Relaxed surfaces of Zr4Pt2N (Fd-3m)

Miller indices refer to the conventional cell with roughly a = 12.5 Å. A slab's termination, or an adsorbate's site, needn't be the most stable one. Unless it was free, the lattice is the bulk crystal's, which may come from another functional.

A (111) slab (8 N, 16 Pt and 32 Zr atoms), relaxed in r2SCAN with the first 21 atoms held:
56
Lattice="8.8488 0 0 -4.4244 7.6632 0 0 0 28.3078" pbc="T T F"
Zr -2.212 4.523 11.527
Zr -3.826 7.318 11.527
Zr -0.599 7.318 11.527
Pt -0.542 2.241 13.14
Pt 4.967 2.241 13.14
Pt 2.212 7.012 13.14
Zr 2.212 1.969 13.333
Zr 0.599 4.763 13.333
Zr 3.826 4.763 13.333
Pt -2.212 6.386 13.583
Zr 0 0 14.725
Zr 4.424 0 14.725
Zr -2.212 3.832 14.725
N 2.212 3.832 14.725
Pt 6.637 1.277 15.867
Zr 0.599 2.9 16.117
Zr 3.826 2.9 16.117
Zr 2.212 5.695 16.117
Pt 2.212 0.651 16.31
Pt -0.542 5.422 16.31
Pt 4.967 5.422 16.31
Zr -0.043 2.529 7.605
Zr 4.468 2.529 7.605
Zr 2.212 6.436 7.605
N -2.212 6.386 8.007
Pt 2.212 3.832 8.347
Zr 2.212 0.573 8.885
Zr -0.609 5.461 8.885
Zr 5.034 5.461 8.885
Pt 4.994 0.329 9.06
Pt 8.279 0.329 9.06
Pt 6.637 3.174 9.06
Zr 0.612 2.908 10.671
Zr 3.812 2.908 10.671
Zr 2.212 5.679 10.671
N 2.212 1.286 11.098
Zr 6.637 1.277 11.12
N 0.008 5.104 11.098
N 4.417 5.104 11.098
Zr 5.026 0.348 17.894
Zr 8.247 0.348 17.894
Zr 6.637 3.136 17.894
N 0.007 2.558 18.34
N 4.417 2.558 18.34
Zr -2.212 6.386 18.293
N 2.212 6.378 18.34
Zr 2.212 1.945 18.778
Zr 0.578 4.775 18.778
Zr 3.846 4.775 18.778
Pt -2.212 4.48 20.187
Pt -3.863 7.339 20.187
Pt -0.561 7.339 20.187
Zr -0.491 2.271 20.439
Zr 4.915 2.271 20.439
Zr 2.212 6.952 20.439
Pt 2.212 3.832 20.716

A (111) slab (8 N, 16 Pt and 32 Zr atoms), relaxed in r2SCAN with the first 18 atoms held:
56
Lattice="8.8488 0 0 -4.4244 7.6632 0 0 0 29.45" pbc="T T F"
Pt -0.542 2.241 13.14
Pt 4.967 2.241 13.14
Pt 2.212 7.012 13.14
Zr 2.212 1.969 13.333
Zr 0.599 4.763 13.333
Zr 3.826 4.763 13.333
Pt -2.212 6.386 13.583
Zr 0 0 14.725
Zr 4.424 0 14.725
Zr -2.212 3.832 14.725
N 2.212 3.832 14.725
Pt 6.637 1.277 15.867
Zr 0.599 2.9 16.117
Zr 3.826 2.9 16.117
Zr 2.212 5.695 16.117
Pt 2.212 0.651 16.31
Pt -0.542 5.422 16.31
Pt 4.967 5.422 16.31
Zr 2.212 6.705 7.621
N -2.212 6.347 8.02
Pt 2.212 4.212 8.597
Zr 2.212 0.563 8.873
Zr -0.601 5.429 8.923
Zr 5.026 5.429 8.923
Pt 5.027 0.379 9.231
Pt 8.246 0.379 9.231
Pt 6.637 3.045 9.261
Zr 0.606 2.87 10.593
Zr 3.819 2.87 10.593
Zr 2.212 5.693 10.708
N 2.212 1.313 11.09
N 0.001 5.096 11.115
N 4.423 5.096 11.115
Zr 6.637 1.28 11.219
Zr -2.212 4.515 11.543
Zr -3.813 7.325 11.522
Zr -0.611 7.325 11.522
Zr 5 0.353 17.885
Zr 8.273 0.353 17.885
Zr 6.637 3.123 17.925
N 2.212 6.396 18.289
N -0.001 2.553 18.354
N 4.426 2.553 18.354
Zr -2.212 6.37 18.373
Zr 0.593 4.745 18.733
Zr 3.831 4.745 18.733
Zr 2.212 1.953 18.853
Pt -3.903 7.386 20.287
Pt -0.521 7.386 20.287
Pt -2.212 4.425 20.413
Zr 2.212 7.037 20.408
Zr -0.478 2.245 20.513
Zr 4.902 2.245 20.513
Pt 2.212 4.189 20.897
Zr -0.086 5.21 21.823
Zr 4.51 5.21 21.823

A (100) slab (8 N, 16 Pt and 32 Zr atoms), relaxed in r2SCAN with the first 22 atoms held:
56
Lattice="8.8488 0 0 0 8.8488 0 0 0 27.514" pbc="T T F"
Pt 0.542 0 11.809
Pt 3.882 0 11.809
Zr 2.212 2.212 12.193
N 6.637 2.212 12.193
Zr 2.212 6.637 12.193
N 6.637 6.637 12.193
Pt 0.542 4.424 12.576
Pt 3.882 4.424 12.576
Zr 6.637 4.424 12.91
Zr 5.023 1.613 13.757
Zr 8.25 1.613 13.757
Zr 5.023 7.235 13.757
Zr 8.25 7.235 13.757
Zr 2.212 0 14.604
Pt 2.212 2.754 14.938
Pt 2.212 6.094 14.938
N 0 0 15.321
N 4.424 0 15.321
Zr 0 4.424 15.321
Zr 4.424 4.424 15.321
Pt 6.637 2.754 15.705
Pt 6.637 6.094 15.705
Zr 0.013 5.909 7.744
Zr 4.411 5.909 7.744
Zr 6.637 3.994 8.492
Pt 6.637 7.192 8.646
Pt 6.637 1.221 8.92
Pt 2.212 6.954 8.973
Zr 0.221 8.794 9.085
Zr 4.203 8.794 9.085
N 4.507 4.436 9.167
N 8.766 4.436 9.167
Pt 2.212 1.694 9.636
Zr 2.212 4.33 9.69
Zr 4.99 2.77 10.611
Zr 8.283 2.77 10.611
Zr 5.025 6.055 10.707
Zr 8.248 6.055 10.707
Zr 6.637 0.001 11.437
Zr 6.637 0.016 16.081
Zr 0.621 1.618 16.843
Zr 3.804 1.618 16.843
Zr 0.527 7.228 16.872
Zr 3.898 7.228 16.872
Zr 2.212 4.666 17.919
Pt 4.853 4.461 18.098
Pt 8.42 4.461 18.098
N 2.212 6.796 18.2
N 2.212 2.127 18.357
Zr 6.637 2.444 18.377
Zr 6.637 6.552 18.531
Pt 5.129 0.154 18.716
Pt 8.144 0.154 18.716
Zr 2.212 8.685 19.031
Zr 0.68 2.581 19.779
Zr 3.745 2.581 19.779

A (110) slab (12 N, 24 Pt and 48 Zr atoms), relaxed in r2SCAN with the first 28 atoms held:
84
Lattice="8.8488 0 0 0 12.514 0 0 0 26.6596" pbc="T T F"
Zr 5.023 4.693 11.924
Zr 8.25 4.693 11.924
Zr 0.599 7.821 11.924
Zr 3.826 7.821 11.924
Pt 2.212 0.383 11.981
Pt 6.637 12.131 11.981
Zr 2.212 3.129 12.523
N 6.637 3.129 12.523
N 2.212 9.386 12.523
Zr 6.637 9.386 12.523
Zr 5.023 1.564 13.122
Zr 8.25 1.564 13.122
Pt 2.212 5.874 13.065
Pt 6.637 6.64 13.065
Zr 0.599 10.95 13.122
Zr 3.826 10.95 13.122
N 0 0 14.735
N 4.424 0 14.735
Zr 2.212 0.718 14.735
Pt 0.542 3.512 14.735
Pt 3.882 3.512 14.735
Zr 6.637 3.846 14.735
Zr 0 6.257 14.735
Zr 4.424 6.257 14.735
Zr 2.212 8.668 14.735
Pt 4.967 9.002 14.735
Pt 8.307 9.002 14.735
Zr 6.637 11.796 14.735
Zr 5.054 1.737 7.658
Zr 8.219 1.737 7.658
Pt 2.212 5.615 7.692
Pt 6.637 6.899 7.692
Zr 0.629 10.777 7.658
Zr 3.795 10.777 7.658
Zr 2.212 2.979 8.139
N 6.637 3.19 8.122
N 2.212 9.324 8.122
Zr 6.637 9.535 8.139
Pt 2.212 0.278 8.365
Pt 6.637 12.236 8.365
Zr 5.033 4.737 8.667
Zr 8.24 4.737 8.667
Zr 0.608 7.777 8.667
Zr 3.816 7.777 8.667
Zr 0 0 10.228
Zr 4.424 0 10.228
Zr 2.212 5.52 10.321
N 0 6.257 10.314
N 4.424 6.257 10.314
Zr 6.637 6.994 10.321
Zr 6.637 2.398 10.359
Pt 0.566 2.767 10.356
Pt 3.858 2.767 10.356
Pt 4.991 9.747 10.356
Pt 8.282 9.747 10.356
Zr 2.212 10.116 10.359
Pt 2.212 5.827 16.322
Pt 6.637 6.687 16.322
Zr 5.001 1.548 16.352
Zr 8.272 1.548 16.352
Zr 0.577 10.966 16.352
Zr 3.848 10.966 16.352
N 6.637 3.102 16.918
N 2.212 9.412 16.918
Zr 2.212 3.115 16.963
Zr 6.637 9.399 16.963
Pt 2.212 0.319 17.581
Zr 5.005 4.717 17.566
Zr 8.268 4.717 17.566
Zr 0.581 7.797 17.566
Zr 3.843 7.797 17.566
Pt 6.637 12.195 17.581
N 0 6.257 18.911
N 4.424 6.257 18.911
Zr 6.637 2.533 18.996
Pt 0.492 2.675 18.988
Pt 3.933 2.675 18.988
Pt 4.916 9.839 18.988
Pt 8.357 9.839 18.988
Zr 2.212 9.981 18.996
Zr 0 0 19.127
Zr 4.424 0 19.127
Zr 2.212 5.546 19.067
Zr 6.637 6.968 19.067

A (331) slab (16 N, 32 Pt and 64 Zr atoms), relaxed in r2SCAN with the first 46 atoms held:
112
Lattice="8.8488 0 0 4.4244 19.2854 0 0 0 26.6483" pbc="T T F"
Pt 4.967 9.777 11.341
Pt 8.307 9.777 11.341
Zr 2.212 9.452 11.418
Zr 5.023 2.167 11.477
Zr 8.25 2.167 11.477
Zr 5.023 15.088 11.747
Zr 8.25 15.088 11.747
Zr 4.424 7.105 11.971
Zr 8.849 7.105 11.971
N 6.637 16.748 11.971
Zr 11.061 16.748 11.971
Zr 5.023 18.408 12.195
Zr 8.25 18.408 12.195
Zr 6.637 4.759 12.524
Zr 3.826 12.043 12.465
Zr 9.447 12.043 12.465
Pt 3.882 4.433 12.601
Pt 9.391 4.433 12.601
Pt 11.061 14.2 13.128
Zr 2.212 1.713 13.242
Pt 6.637 13.454 13.304
N 4.424 1.015 13.406
N 8.849 1.015 13.406
Zr 6.637 10.658 13.406
N 11.061 10.658 13.406
Pt 6.637 7.861 13.508
Zr 6.637 0.317 13.571
Pt 2.212 7.115 13.684
Pt 3.882 16.882 14.212
Pt 9.391 16.882 14.212
Zr 3.826 9.273 14.348
Zr 9.447 9.273 14.348
Zr 6.637 16.557 14.289
Zr 5.023 2.908 14.618
Zr 8.25 2.908 14.618
Zr 2.212 4.568 14.842
N 6.637 4.568 14.842
Zr 4.424 14.21 14.842
Zr 8.849 14.21 14.842
Zr 5.023 6.227 15.066
Zr 8.25 6.227 15.066
Zr 5.023 19.148 15.336
Zr 8.25 19.148 15.336
Zr 11.061 11.864 15.395
Pt 4.967 11.538 15.472
Pt 8.307 11.538 15.472
Zr 6.637 6.767 7.757
Zr 2.212 5.502 7.94
N 4.358 6.292 7.892
N 8.915 6.292 7.892
Pt 11.061 13.2 7.913
Pt 6.636 12.294 8.095
Zr 6.637 2.545 8.675
Pt 3.953 2.649 8.709
Pt 9.321 2.649 8.708
Zr 4.861 14.299 8.664
Zr 8.412 14.299 8.664
Zr 3.836 8.075 8.925
Zr 9.437 8.075 8.925
Zr 6.636 9.71 8.99
N 11.061 9.726 9.102
Zr 8.867 19.255 9.11
Zr 13.256 19.256 9.11
Zr 3.787 11.323 9.267
Zr 9.486 11.323 9.267
Zr 4.976 4.996 9.59
Zr 8.297 4.996 9.591
Zr 6.637 16.886 9.742
Pt 3.912 16.611 9.781
Pt 9.361 16.611 9.781
Pt 6.637 7.302 10.338
Zr 11.061 13.933 10.395
Pt 2.212 0.681 10.528
Zr 2.212 3.576 10.54
Pt 2.212 6.422 10.462
N 4.425 13.201 10.535
N 8.848 13.201 10.535
N 6.637 3.577 10.56
Zr 6.637 12.498 10.706
Pt 11.061 19.281 10.707
Pt 2.212 2.018 16.071
Zr 6.637 8.852 16.082
N 6.637 17.745 16.236
Pt 6.636 1.336 16.324
N 4.417 8.131 16.261
N 8.856 8.131 16.261
Zr 11.061 17.573 16.283
Zr 2.212 7.406 16.438
Pt 11.061 14.843 16.613
Pt 6.637 14.216 16.726
Pt 3.892 4.665 17.047
Pt 9.381 4.665 17.047
Zr 5.058 16.364 17.124
Zr 8.215 16.364 17.125
Zr 6.637 4.446 17.169
Zr 3.804 9.945 17.555
Zr 9.469 9.945 17.555
Zr 4.347 2.07 17.698
Zr 8.926 2.07 17.698
N 11.061 11.573 17.74
Zr 6.636 11.717 17.725
Zr 3.805 13.092 17.806
Zr 9.468 13.092 17.805
Pt 9.295 18.733 17.982
Pt 12.827 18.733 17.982
Zr 5.007 6.994 18.198
Zr 8.266 6.994 18.197
Zr 6.637 18.813 18.19
N 6.636 5.89 18.698
Pt 6.636 9.282 18.69
Zr 2.212 5.234 18.97
Pt 2.212 7.808 19.012

A (311) slab (12 N, 24 Pt and 48 Zr atoms), relaxed in r2SCAN with the first 34 atoms held:
84
Lattice="8.8488 0 0 -4.4244 14.674 0 0 0 26.2186" pbc="T T F"
Pt 2.212 1.347 11.172
Zr 0.599 6.128 11.273
Zr 3.826 6.128 11.273
Zr 6.637 4.308 11.351
Pt -0.542 9.175 11.404
Pt 4.967 9.175 11.404
Zr 2.212 9.032 11.706
N 0 4.002 12
N 4.424 4.002 12
Zr -2.212 11.339 12
N 2.212 11.339 12
Zr 2.212 13.646 12.294
Zr 2.212 3.696 12.649
Pt -3.882 13.503 12.597
Pt -0.542 13.503 12.597
Zr 5.023 1.876 12.727
Zr 8.25 1.876 12.727
Pt 6.637 6.657 12.828
Pt 2.212 6.33 13.521
Zr 0.599 11.214 13.67
Zr 3.826 11.214 13.67
Zr 2.212 0.667 13.887
N 6.637 0.667 13.887
Zr 0 8.004 13.887
Zr 4.424 8.004 13.887
Zr -0.599 4.794 14.103
Zr 5.023 4.794 14.103
Pt -2.212 9.678 14.252
Pt 2.212 9.351 14.945
Zr 0.599 14.132 15.046
Zr 3.826 14.132 15.046
Zr -2.212 12.312 15.124
Pt 0.542 2.505 15.177
Pt 3.882 2.505 15.177
Zr -0.217 12.698 7.695
Zr 4.642 12.698 7.695
Zr 2.212 10.676 7.822
Pt 4.918 0.973 7.89
Pt 8.355 0.973 7.89
Zr 2.212 1.391 7.94
Zr 6.637 3.178 8.157
N -0.013 10.599 8.231
N 4.437 10.599 8.231
N 2.212 3.376 8.496
Zr 2.212 5.52 8.609
Zr -2.212 10.331 8.815
Pt -0.686 5.457 8.947
Pt 5.111 5.457 8.947
Pt 2.212 13.336 8.907
Zr 0.589 8.477 8.953
Zr 3.835 8.477 8.953
Pt -2.212 12.93 9.465
Zr 0.523 3.202 9.902
Zr 3.901 3.202 9.902
Zr -2.212 7.398 10.018
N 2.212 7.299 10.074
Zr -4.328 14.636 10.167
Zr -0.096 14.636 10.167
Pt 6.637 1.644 10.418
Zr 0.594 11.452 10.41
Zr 3.831 11.452 10.41
Zr 6.637 2.311 15.519
N 6.637 4.639 15.759
N 0.02 12.021 15.767
N 4.405 12.021 15.767
Zr 2.212 4.538 15.942
Zr 6.637 7.066 16.228
Pt 0.569 6.794 16.265
Pt 3.855 6.794 16.265
Zr 2.212 11.615 16.38
Zr -0.597 9.851 16.575
Zr 5.022 9.851 16.575
Pt -2.212 14.466 16.77
N -2.212 8.844 17.281
Pt 2.212 14.333 17.323
Zr -0.641 4.585 17.372
Zr 5.066 4.585 17.372
Zr 2.212 8.499 17.483
Zr 0.35 1.555 17.61
Zr 4.074 1.555 17.61
Zr -0.268 12.866 17.698
Zr 4.692 12.866 17.698
Pt 6.637 2.519 18.225
Pt 2.212 3.501 18.338

A (211) slab (16 N, 32 Pt and 64 Zr atoms), relaxed in r2SCAN with the first 50 atoms held:
112
Lattice="8.8488 0 0 0 21.6749 0 0 0 25.2177" pbc="T T F"
Zr 2.212 4.027 10.746
Pt 2.212 12.865 10.68
Zr 2.212 20.283 10.746
Zr 5.023 5.833 10.986
Zr 8.25 5.833 10.986
Zr 5.023 11.252 10.986
Zr 8.25 11.252 10.986
Pt 4.967 20.09 11.019
Pt 8.307 20.09 11.019
N 0 3.612 11.332
N 4.424 3.612 11.332
Zr 0 14.45 11.332
Zr 4.424 14.45 11.332
Pt 0.542 8.81 11.645
Pt 3.882 8.81 11.645
Zr 0.599 1.392 11.677
Zr 3.826 1.392 11.677
Zr 0.599 17.648 11.677
Zr 3.826 17.648 11.677
Zr 6.637 3.198 11.918
Zr 6.637 8.617 11.918
Pt 6.637 16.035 11.983
N 2.212 0 12.609
Zr 6.637 0 12.609
Pt 2.212 6.083 12.609
Zr 2.212 10.837 12.609
N 6.637 10.837 12.609
Pt 2.212 15.592 12.609
Pt 6.637 5.64 13.235
Zr 6.637 13.058 13.3
Zr 6.637 18.477 13.3
Zr 0.599 4.027 13.54
Zr 3.826 4.027 13.54
Zr 0.599 20.283 13.54
Zr 3.826 20.283 13.54
Pt 0.542 12.865 13.573
Pt 3.882 12.865 13.573
Zr 0 7.225 13.886
Zr 4.424 7.225 13.886
N 0 18.062 13.886
N 4.424 18.062 13.886
Pt 4.967 1.585 14.199
Pt 8.307 1.585 14.199
Zr 5.023 10.423 14.232
Zr 8.25 10.423 14.232
Zr 5.023 15.842 14.232
Zr 8.25 15.842 14.232
Zr 2.212 1.392 14.472
Pt 2.212 8.81 14.537
Zr 2.212 17.648 14.472
Zr 6.637 14.544 7.744
Pt 6.637 19.639 7.735
N 2.212 14.065 7.802
N 6.637 3.823 7.995
Pt 2.212 20.549 8.003
Zr 6.637 11.244 8.249
Zr 6.637 5.809 8.306
Zr 0.57 12.993 8.415
Zr 3.855 12.993 8.415
Zr 0.641 18.394 8.501
Zr 3.783 18.394 8.501
Pt 0.712 5.714 8.673
Pt 3.713 5.714 8.673
N 4.443 10.782 8.749
N 8.83 10.782 8.749
Zr 4.756 21.446 8.783
Zr 8.517 21.446 8.783
Zr 5.002 3.209 9.129
Zr 8.271 3.209 9.129
Zr 5.025 8.66 9.123
Zr 8.248 8.66 9.123
Zr 2.212 15.698 9.112
Pt 4.954 16.034 9.198
Pt 8.319 16.034 9.198
Zr 2.212 10.432 9.326
Pt 2.212 1.405 9.447
Zr 6.637 18.192 9.913
Zr 2.212 7.36 10.038
Pt 6.637 1.191 10.118
N 6.637 7.266 10.05
Pt 6.637 13.293 10.059
N 2.212 18.062 10.073
N 2.212 3.643 15.129
Zr 6.637 3.862 15.195
N 6.637 14.46 15.171
Zr 2.212 14.402 15.31
Pt 6.637 20.496 15.269
Pt 6.637 8.228 15.357
Zr 2.212 5.808 15.796
Zr 2.212 11.268 15.927
Zr 4.97 18.451 16.005
Zr 8.303 18.451 16.005
Pt 2.212 20.047 15.961
Pt 4.826 5.87 16.139
Pt 8.447 5.87 16.139
Zr 5.019 13.08 16.097
Zr 8.254 13.08 16.097
Pt 6.637 1.633 16.52
N 0.006 10.873 16.455
N 4.419 10.873 16.455
Zr 4.475 21.66 16.469
Zr 8.799 21.66 16.469
Zr 0.447 8.719 16.636
Zr 3.978 8.719 16.636
Zr 0.599 3.282 16.701
Zr 3.825 3.282 16.701
Pt 0.522 16.045 16.681
Pt 3.902 16.045 16.681
Zr 6.637 10.574 16.82
Zr 6.637 15.786 16.966
Pt 2.212 1.209 17.288
Zr 2.212 17.941 17.637

A (210) slab (16 N, 32 Pt and 64 Zr atoms), relaxed in r2SCAN with the first 42 atoms held:
112
Lattice="12.514 0 0 -6.257 13.9911 0 0 0 26.0077" pbc="T T F"
Zr 4.693 9.473 10.94
Zr 0 4.197 10.998
N 6.257 4.197 10.998
Zr -3.129 11.193 10.998
N 3.129 11.193 10.998
Zr 1.564 12.913 11.056
Pt 9.769 3.683 11.169
Zr 7.821 8.337 11.319
Pt 6.64 11.364 11.512
Zr 2.411 2.099 11.697
Zr 6.975 2.099 11.697
Pt 0.383 6.824 11.883
Zr 1.564 9.852 12.076
Pt 9.769 0.514 12.225
Zr 7.821 5.276 12.339
Zr 0 0 12.397
N 6.257 0 12.397
N -3.129 6.996 12.397
Zr 3.129 6.996 12.397
Zr -1.564 8.716 12.455
Pt -3.512 13.477 12.568
Zr 4.693 4.14 12.718
Pt 5.874 7.167 12.911
Zr -0.718 11.892 13.096
Zr 3.846 11.892 13.096
Pt -0.383 2.627 13.282
Zr -1.564 5.654 13.475
Pt -3.512 10.308 13.625
Zr 4.693 1.078 13.738
N 3.129 2.798 13.796
Zr 9.386 2.798 13.796
N 0 9.794 13.796
Zr 6.257 9.794 13.796
Zr 1.564 4.518 13.854
Pt 3.512 9.279 13.967
Zr 1.564 13.933 14.117
Pt 6.64 2.97 14.31
Zr 0.718 7.695 14.496
Zr 8.668 7.695 14.496
Pt 6.64 12.421 14.681
Zr 1.564 1.457 14.874
Pt 3.512 6.111 15.024
Zr 11.549 0.095 7.596
Zr 3.888 0.807 7.75
Pt 5.717 5.722 7.759
Zr 4.996 8.332 8.018
Zr 3.128 5.523 8.14
Zr -1.641 4.251 8.229
Zr -0.008 12.517 8.245
Pt 2.668 13.168 8.27
N 9.272 5.537 8.405
Zr 7.989 7.257 8.36
N 6.287 12.561 8.404
Pt -2.696 12.249 8.521
Zr 1.616 2.743 8.664
Zr 7.021 10.575 8.832
Pt 0.555 5.631 8.907
Zr 2.471 10.55 9.032
Pt 6.614 1.119 9.075
Zr 7.742 4.224 9.252
Zr 0.043 8.349 9.524
Pt -2.705 8.987 9.513
Zr -4.701 13.653 9.544
Zr 9.366 1.511 9.551
Pt 2.786 7.838 9.561
N 6.334 8.392 9.626
N 3.159 1.421 9.659
Zr 4.733 3.117 9.661
Pt -0.425 1.567 9.839
Zr 4.68 12.511 10.012
Zr 5.545 6.266 10.338
Zr -2.373 6.33 10.356
Pt -0.38 10.944 10.422
Zr 4.713 0.035 10.713
Pt 2.805 4.774 10.776
Zr -3.134 12.588 15.096
Zr 11.018 0.309 15.241
N 0.001 5.627 15.183
Zr 6.219 5.734 15.182
Zr 1.577 10.807 15.166
N 3.141 12.606 15.177
Pt 9.046 5.044 15.376
Zr -1.578 9.736 15.593
Zr 3.889 3.465 15.828
Zr -0.717 3.571 15.841
Pt -0.29 12.799 15.81
Pt 6.025 8.32 16.216
Zr 4.803 11.218 16.461
N 0.075 1.466 16.553
Pt 9.019 1.945 16.59
Zr -1.5 6.737 16.615
N -3.095 8.293 16.583
Zr 3.326 8.265 16.599
Pt 3.506 0.795 16.723
Zr 6.256 1.42 16.668
Zr 7.903 10.227 16.795
Zr 1.518 5.616 16.93
Pt 0.575 8.618 17.02
Zr 2.452 13.243 17.09
Pt 6.791 4.114 17.156
Zr -5.394 13.316 17.391
Zr 7.969 7.056 17.478
Pt -2.605 12.005 17.515
N 6.469 11.425 17.647
Zr 1.717 2.583 17.811
N 3.021 4.287 17.784
Pt 2.498 10.672 17.821
Zr 9.355 4.278 17.979
Zr 4.65 5.495 17.97
Zr -0.119 11.172 17.962
Zr 11.241 1.521 18.157
Pt -0.576 4.181 18.405

A (100) slab (16 N, 32 Pt and 64 Zr atoms), relaxed in r2SCAN:
112
Lattice="12.514 0 0 0 12.514 0 0 0 27.514" pbc="T T F"
Zr 11.304 5.3 7.635
Zr 0.957 7.467 7.635
Zr 8.429 8.176 7.635
Zr 10.595 10.342 7.635
Zr 1.742 4.515 8.483
Zr 7.644 11.127 8.483
Pt 9.962 0.431 8.772
Pt 11.938 2.698 8.772
Pt 3.559 6.833 8.772
Pt 5.826 8.809 8.772
Zr 9.209 3.173 9.008
Pt 9.057 5.929 9
Zr 6.301 6.081 9.008
Zr 3.084 9.562 9.008
Pt 0.328 9.714 9
Zr 0.176 12.47 9.008
N 0.094 6.163 9.11
N 9.292 9.479 9.11
N 3.082 3.175 9.357
N 6.304 12.467 9.357
Zr 4.693 1.564 9.636
Zr 10.95 7.821 9.718
Pt 6.674 3.545 9.92
Pt 2.712 12.097 9.92
Zr 11.809 4.66 10.636
Zr 1.597 6.962 10.636
Zr 7.789 8.68 10.636
Zr 10.091 10.982 10.636
Zr 7.793 0.77 10.688
Zr 1.593 2.358 10.688
Zr 3.899 4.664 10.688
Zr 5.487 10.978 10.688
Zr 10.95 1.564 11.401
Zr 4.693 7.821 11.401
Pt 8.929 3.383 11.765
Pt 6.512 5.8 11.765
Pt 2.874 9.842 11.765
Pt 0.457 12.259 11.765
Zr 9.213 6.085 11.921
Zr 0.172 9.558 11.921
N 12.472 3.133 12.208
N 3.124 6.299 12.208
N 6.261 9.343 12.208
N 9.428 12.51 12.208
Zr 3.309 0.18 12.41
Zr 6.077 2.948 12.41
Pt 12.006 6.765 12.41
Pt 9.893 8.878 12.41
Pt 6.021 0.236 12.801
Pt 3.364 2.893 12.801
Zr 1.49 4.767 12.962
Zr 7.895 10.876 12.962
Zr 10.883 3.832 13.711
Zr 6.96 7.755 13.711
Zr 2.425 7.888 13.711
Zr 11.016 11.811 13.711
Zr 8.682 1.498 13.804
Zr 0.703 1.631 13.804
Zr 4.626 5.554 13.804
Zr 4.759 10.089 13.804
Zr 7.747 4.619 14.552
Zr 1.638 11.024 14.552
Pt 9.621 6.493 14.713
Pt 12.278 9.15 14.713
Pt 3.636 0.508 15.104
Pt 5.749 2.621 15.104
Zr 12.334 6.437 15.104
Zr 9.566 9.205 15.104
N 0.004 0.042 15.306
N 9.381 3.086 15.306
N 6.215 6.253 15.306
N 3.171 9.39 15.306
Zr 2.956 3.301 15.593
Zr 6.429 12.342 15.593
Pt 0.255 3.585 15.749
Pt 2.672 6.002 15.749
Pt 6.714 9.64 15.749
Pt 9.131 12.057 15.749
Zr 10.95 1.564 16.113
Zr 4.693 7.821 16.113
Zr 10.156 4.721 16.826
Zr 7.85 7.027 16.826
Zr 1.536 8.615 16.826
Zr 11.744 10.921 16.826
Zr 1.532 0.705 16.878
Zr 7.854 2.423 16.878
Zr 5.552 4.725 16.878
Zr 3.834 10.917 16.878
Pt 0.417 5.84 17.594
Pt 8.969 9.802 17.594
Zr 4.693 1.564 17.796
Zr 10.95 7.821 17.878
N 9.339 6.21 18.157
N 0.047 9.432 18.157
N 6.351 3.222 18.404
N 3.035 12.42 18.404
Zr 0.044 3.305 18.506
Pt 2.8 3.457 18.514
Zr 2.952 6.213 18.506
Zr 6.433 9.43 18.506
Pt 6.585 12.186 18.514
Zr 9.341 12.338 18.506
Pt 12.083 0.576 18.742
Pt 9.817 2.552 18.742
Pt 5.681 6.688 18.742
Pt 3.705 8.955 18.742
Zr 7.999 4.87 19.031
Zr 1.387 10.772 19.031
Zr 2.172 1.21 19.879
Zr 7.214 1.919 19.879
Zr 5.047 4.085 19.879
Zr 4.338 11.557 19.879
